Relaxed surfaces of CuMnS2 (Pna21)

Miller indices refer to the conventional cell with roughly a = 6.5 Å, b = 7.5 Å, c = 6.2 Å. A slab's termination, or an adsorbate's site, needn't be the most stable one. Unless it was free, the lattice is the bulk crystal's, which may come from another functional.

A (001) slab (8 Cu, 8 Mn and 16 S atoms, net moment 32 μB), relaxed in r2SCAN with the first 16 atoms held:
32
Lattice="6.4848 0 0 0 7.443 0 0 0 24.6014" pbc="T T F"
S 2.728 0.89 10.287
S 5.97 2.832 10.287
S 2.67 4.699 10.356
S 5.913 6.466 10.356
Mn 0.543 0.925 11.152
Mn 3.786 2.797 11.152
Cu 0.54 4.647 11.167
Cu 3.782 6.517 11.167
S 0.514 4.611 13.435
S 3.757 6.553 13.435
S 0.572 0.977 13.503
S 3.815 2.744 13.503
Cu 2.703 0.926 14.314
Cu 5.945 2.796 14.314
Mn 2.699 4.646 14.299
Mn 5.941 6.518 14.299
S 0.491 0.941 7.337
S 3.733 2.78 7.337
S 0.559 4.633 7.279
S 3.802 6.532 7.279
Cu 2.648 0.909 7.977
Cu 5.89 2.812 7.977
Mn 2.729 4.647 8.01
Mn 5.972 6.518 8.01
Mn 0.612 1.041 16.112
Mn 3.855 2.681 16.112
Cu 0.629 4.69 16.251
Cu 3.871 6.474 16.251
S 2.775 4.626 16.694
S 6.017 6.539 16.694
S 2.756 0.827 16.797
S 5.999 2.895 16.797

A (110) slab (12 Cu, 12 Mn and 24 S atoms, net moment 48 μB), relaxed in r2SCAN with the first 16 atoms held:
48
Lattice="6.2946 0 0 0 9.8717 0 0 0 28.177" pbc="T T F"
Cu 0.033 1.831 12.029
S 2.301 1.787 12.034
Cu 3.18 9.597 12.432
S 5.448 9.641 12.427
Cu 0.033 5.37 13.246
S 2.301 5.381 13.203
S 5.517 3.269 13.602
Mn 3.165 3.248 13.658
Mn 0.018 8.898 14.477
S 2.369 8.956 14.465
S 5.517 6.731 14.886
Mn 3.165 6.79 14.873
S 2.369 2.547 15.748
Mn 0.018 2.568 15.693
Cu 3.18 0.446 16.105
S 5.448 0.435 16.148
S 2.095 7.424 7.316
S 5.451 5.154 7.431
Cu 6.241 7.14 7.863
Cu 3.49 5.889 8.03
S 2.371 1.064 8.205
Mn 3.098 8.839 8.738
S 5.443 9.017 8.727
Cu 0.341 1.023 8.964
Mn 6.268 4.661 9.506
S 2.344 4.664 9.555
Mn 3.089 2.466 9.912
S 5.447 2.536 10.031
Mn 0.014 8.175 10.793
S 2.389 8.157 10.864
Cu 3.184 6.034 11.196
S 5.46 6.028 11.256
S 2.309 6.024 16.925
Cu 0.033 6.074 16.925
Cu 3.213 3.973 17.355
S 5.506 3.975 17.402
S 2.253 9.587 18.063
Cu 6.289 9.72 18.195
S 5.481 7.578 18.44
Mn 3.136 7.483 18.588
Mn 3.638 1.443 18.753
S 2.458 3.335 19.44
Mn 0.11 3.127 19.472
S 5.559 1.046 19.936
Mn 0.145 6.349 20.154
Cu 3.555 5.026 20.459
S 2.341 6.839 20.674
S 5.555 4.497 21.156

A (010) slab (8 Cu, 8 Mn and 16 S atoms, net moment 32 μB), relaxed in r2SCAN:
32
Lattice="6.2946 0 0 0 6.4848 0 0 0 27.3985" pbc="T T F"
S 2.285 3.641 7.073
S 5.115 5.806 7.314
Cu 0.273 4.202 7.649
Mn 3.18 5.168 8.434
Cu 3.212 2.602 8.861
Mn 6.223 0.465 8.983
S 5.489 2.68 8.952
S 2.246 0.648 9.178
S 2.453 3.945 10.684
Mn 0.05 3.83 10.847
S 5.493 6.036 11.015
Cu 3.213 6.112 11.005
Mn 3.246 2.874 12.684
Cu 0.096 0.648 12.793
S 2.363 0.685 12.794
S 5.595 2.773 12.796
Cu 0.096 3.891 14.606
S 2.363 3.927 14.605
S 5.595 6.016 14.603
Mn 3.246 6.117 14.714
S 5.493 2.793 16.384
Cu 3.213 2.87 16.394
Mn 0.05 0.587 16.552
S 2.453 0.703 16.714
S 2.246 3.89 18.221
Mn 6.223 3.707 18.416
S 5.489 5.922 18.446
Cu 3.212 5.844 18.537
Mn 3.18 1.925 18.964
Cu 0.273 0.96 19.75
S 5.115 2.564 20.084
S 2.285 0.399 20.326

A (120) slab (16 Cu, 16 Mn and 32 S atoms, net moment 64 μB), relaxed in r2SCAN:
64
Lattice="6.2946 0 0 0 14.9535 0 0 0 25.1358" pbc="T T F"
S 2.542 5.676 7.068
S 2.393 13.077 7.081
S 2.365 1.887 7.172
S 2.403 9.317 7.173
Cu 0.329 9.398 7.814
Cu 0.337 13.076 7.792
Mn 0.46 5.585 7.867
Cu 3.076 3.786 8.132
S 5.435 11.238 8.134
Mn 3.171 -0.001 8.179
S 5.37 3.776 8.246
Cu 3.203 7.496 8.203
S 5.504 7.521 8.216
Mn 3.068 11.192 8.187
S 5.504 14.922 8.232
Mn 0.476 1.922 8.488
S 2.206 3.771 10.324
S 2.316 7.546 10.342
S 2.254 0.006 10.373
Cu 6.194 3.854 10.407
S 2.3 11.245 10.402
Mn 6.223 11.255 10.383
Cu 6.253 14.93 10.418
Mn 6.239 7.566 10.474
S 5.475 1.907 11.43
Cu 3.084 13.111 11.443
Mn 3.107 1.91 11.479
Mn 3.068 5.647 11.474
Cu 3.078 9.384 11.464
S 5.352 13.157 11.49
S 5.42 5.637 11.573
S 5.345 9.424 11.583
S 2.205 5.636 13.646
S 2.198 9.369 13.553
S 2.273 13.156 13.563
S 2.328 1.933 13.706
Mn 6.255 1.93 13.656
Cu 6.231 5.682 13.693
Cu 6.226 9.409 13.672
Mn 6.216 13.146 13.661
Cu 3.106 3.863 14.718
S 5.447 7.548 14.734
Mn 3.091 11.227 14.662
Cu 3.047 14.939 14.728
S 5.353 0.069 14.812
S 5.401 3.834 14.763
Mn 3.075 7.538 14.753
S 5.463 11.247 14.794
Mn 3.623 1.918 16.647
S 2.223 0.064 16.89
S 2.356 3.871 16.904
Mn 6.215 7.601 16.948
Cu 0.055 11.296 16.933
S 2.357 11.272 16.92
Cu 6.223 0.054 17.004
Mn 0.023 3.841 16.957
S 2.288 7.555 17.001
Cu 3.484 5.717 17.344
Cu 3.477 9.395 17.322
Mn 3.607 13.208 17.269
S 5.512 1.953 17.964
S 5.551 9.476 17.963
S 5.54 5.716 18.055
S 5.69 13.117 18.068

A (110) slab (24 Cu, 24 Mn and 48 S atoms, net moment 96 μB), relaxed in r2SCAN:
96
Lattice="6.2946 0 0 0 19.7433 0 0 0 29.3505" pbc="T T F"
S 2.117 17.35 7.282
S 5.469 15.044 7.385
Cu 6.26 17.028 7.829
Cu 3.514 15.806 7.972
S 2.482 1.135 8.23
S 2.063 11.052 8.362
S 5.503 8.675 8.595
Mn 3.133 18.748 8.722
S 5.479 18.907 8.714
Cu 0.44 0.985 8.94
Cu 6.235 10.695 9.004
Mn 3.383 9.345 9.127
S 2.394 4.655 9.482
S 2.327 14.641 9.519
Mn 6.252 14.573 9.48
Mn 3.257 2.564 9.884
Mn 3.023 12.465 9.933
S 5.6 2.566 9.972
S 5.376 12.463 10.032
Mn 0.014 8.161 10.736
S 2.376 8.096 10.811
Mn 0.023 18.073 10.791
S 2.393 18.068 10.843
Mn 0.583 4.336 10.865
Cu 3.159 5.951 11.134
Cu 3.203 15.961 11.178
S 5.401 6.089 11.335
S 5.473 15.926 11.254
Cu 0.06 1.794 12.014
S 2.345 1.821 11.967
Cu 0.005 11.727 12.004
S 2.28 11.671 12.02
Cu 3.15 9.585 12.363
S 5.427 9.645 12.377
Cu 3.179 19.481 12.434
S 5.45 19.507 12.447
S 2.242 5.348 13.178
Cu 0.057 15.25 13.234
S 2.316 15.269 13.166
Cu 6.247 5.412 13.35
S 5.529 3.243 13.616
Mn 3.178 13.134 13.631
S 5.528 13.155 13.608
Mn 3.17 3.233 13.654
S 2.295 8.933 14.383
Mn 6.231 8.911 14.458
Mn 0.017 18.76 14.501
S 2.369 18.847 14.456
Mn 3.165 16.671 14.85
Mn 3.084 6.777 14.892
S 5.517 16.584 14.894
S 5.443 6.755 14.967
S 2.381 2.532 15.743
Mn 0.031 2.554 15.719
S 2.382 12.445 15.735
Mn 0.023 12.455 15.697
Cu 3.1 10.275 16
Cu 3.205 0.437 16.117
S 5.464 0.418 16.185
S 5.389 10.34 16.172
S 2.303 15.924 16.903
Cu 0.032 15.95 16.916
S 2.279 6.042 16.973
Cu 0.003 6.103 16.988
Cu 3.152 3.961 17.346
S 5.428 4.017 17.331
Cu 3.208 13.893 17.337
S 5.492 13.867 17.383
S 2.254 9.599 18.016
S 2.326 19.505 18.097
Cu 0.012 9.737 18.217
Cu 0.056 19.47 18.173
S 5.523 7.592 18.54
Mn 3.73 11.352 18.485
S 5.541 17.363 18.507
Mn 3.161 7.526 18.615
Mn 3.171 17.358 18.56
S 2.229 3.225 19.318
Mn 6.171 3.223 19.418
S 2.453 13.121 19.378
Mn 0.11 13.124 19.466
S 5.475 1.047 19.831
Mn 3.105 1.114 19.871
S 5.541 11.032 19.869
Mn 0.236 6.343 20.224
Cu 3.087 4.993 20.346
Cu 3.587 14.703 20.41
S 2.332 16.524 20.637
Mn 6.28 16.683 20.629
S 2.356 7.013 20.756
S 5.21 4.635 20.988
S 5.629 14.553 21.12
Cu 0.366 19.625 21.378
Cu 3.113 18.403 21.522
S 2.321 0.644 21.965
S 5.264 18.081 22.068
